Relaxed structures from a DFT study of an adlayer of atomic H on Si-terminated PtSi(011) (axes b < a < c)

They can include metastable forms and reference structures, such as a clean host or a free molecule. Learned potentials proposed many of the starting structures, and made any amorphous part.

A slab (H37Pt48Si48), relaxed in rev-vdW-DF2 with the first 48 atoms held:
133
Lattice="13.2958 0 0 -5.9615 11.8844 0 0 0 22.5" pbc="T T F"
Si 6.135 1.099 6
Si 12.101 1.52 6
Si 1.321 4.07 6
Si 7.286 4.491 6
Si -3.494 7.041 6
Si 2.472 7.462 6
Si 4.988 10.012 6
Si -2.342 10.433 6
Pt 3.877 0.831 6.859
Pt 8.06 2.352 6.859
Pt -0.938 3.802 6.859
Pt 3.245 5.323 6.859
Pt 7.544 6.773 6.859
Pt -1.569 8.294 6.859
Pt 2.729 9.744 6.859
Pt 6.912 11.265 6.859
Pt 10.164 0.376 7.21
Pt 1.167 1.826 7.21
Pt 5.35 3.347 7.21
Pt 9.648 4.797 7.21
Pt 0.535 6.318 7.21
Pt 4.834 7.768 7.21
Pt -4.279 9.289 7.21
Pt 0.019 10.739 7.21
Si 7.906 0.108 8.069
Si 10.422 2.658 8.069
Si 3.091 3.079 8.069
Si 5.607 5.629 8.069
Si -1.723 6.051 8.069
Si 0.793 8.601 8.069
Si 6.758 9.022 8.069
Si -4.021 11.572 8.069
Si 4.608 0.151 9.099
Si 7.124 2.701 9.099
Si -0.206 3.122 9.099
Si 2.31 5.672 9.099
Si 8.275 6.093 9.099
Si -2.505 8.643 9.099
Si 3.461 9.065 9.099
Si 5.977 11.615 9.099
Pt 0.567 0.984 9.958
Pt 4.866 2.433 9.958
Pt 9.049 3.955 9.958
Pt 0.051 5.405 9.958
Pt 4.234 6.926 9.958
Pt 8.533 8.376 9.958
Pt -0.58 9.897 9.958
Pt 3.719 11.347 9.958
Pt 11.172 2.023 10.341
Pt 2.149 3.449 10.341
Pt 1.572 7.969 10.349
Pt 6.975 0.483 10.351
Pt 6.377 5.054 10.43
Pt -2.594 6.436 10.399
Pt 5.833 9.396 10.378
Pt -3.274 10.937 10.355
Si 4.142 4.6 11.334
Si 2.857 1.324 11.376
Si 8.927 1.667 11.373
Si -1.939 4.26 11.366
Si 6.655 7.312 11.421
Si -0.64 7.617 11.403
Si 1.744 10.235 11.367
Si 7.802 10.558 11.423
Si -0.387 1.041 12.134
Si 8.072 4.048 12.135
Si 3.395 6.998 12.146
Si 9.261 7.629 12.059
Si 5.313 1.671 12.183
Si 0.422 4.665 12.212
Si -1.491 9.849 12.181
Si 4.157 10.543 12.2
Pt 10.727 0.832 12.958
Pt 1.257 2.566 12.995
Pt 9.813 5.452 12.986
Pt 1.179 6.8 12.972
Pt -3.658 9.734 13.045
Pt 0.151 11.404 12.969
Pt 5.94 3.772 13.07
Pt 5.047 8.448 13.068
H 7.146 0.646 13.848
H 2.277 3.746 13.787
Pt 3.503 5.023 13.834
H 1.913 8.133 13.809
H 11.423 2.149 13.887
H -2.385 6.647 13.873
Pt 7.674 7.537 13.876
Pt 3.553 0.872 14.01
Pt 8.242 1.998 13.974
H 6.504 5.219 14.022
H 5.859 9.716 14.002
Pt 7.073 10.997 14.045
H -3.063 11.105 13.971
Pt 2.47 9.755 14.1
Pt -1.337 3.789 14.163
H 8.674 6.065 14.156
H 5.109 0.045 14.314
H 11.349 0.021 14.284
H 6.607 2.869 14.337
H 2.015 5.964 14.266
Pt -1.253 7.94 14.297
H 0.305 3.035 14.388
Si 5.45 6.398 14.402
H 0.202 6.929 14.39
H 4.026 8.817 14.42
H -2.773 8.919 14.356
Si 1.254 0.826 14.645
Si 9.633 3.772 14.658
Si 0.175 9.811 14.765
Si 3.922 2.976 15.173
Si 2.862 11.858 15.254
H 3.359 5.072 15.441
H 7.949 2.024 15.547
Si -1.14 5.755 15.524
H 8.045 7.469 15.497
H 3.606 0.524 15.571
H 2.423 9.31 15.633
Si 7.718 9.262 15.573
H 6.612 11.213 15.564
H -1.284 3.28 15.671
H -1.577 8.107 15.846
H 5.471 6.447 15.899
H 10.091 0.103 16.046
H 5.138 3.05 16.045
H 9.318 4.282 16.031
H 1.083 1.28 16.063
H -0.029 10.445 16.108
H 2.781 2.963 16.153
H 0.114 5.797 16.348
H -4.335 9.575 16.341
H 1.796 11.816 16.314
H -2.29 5.792 16.481
H 6.624 9.051 16.573
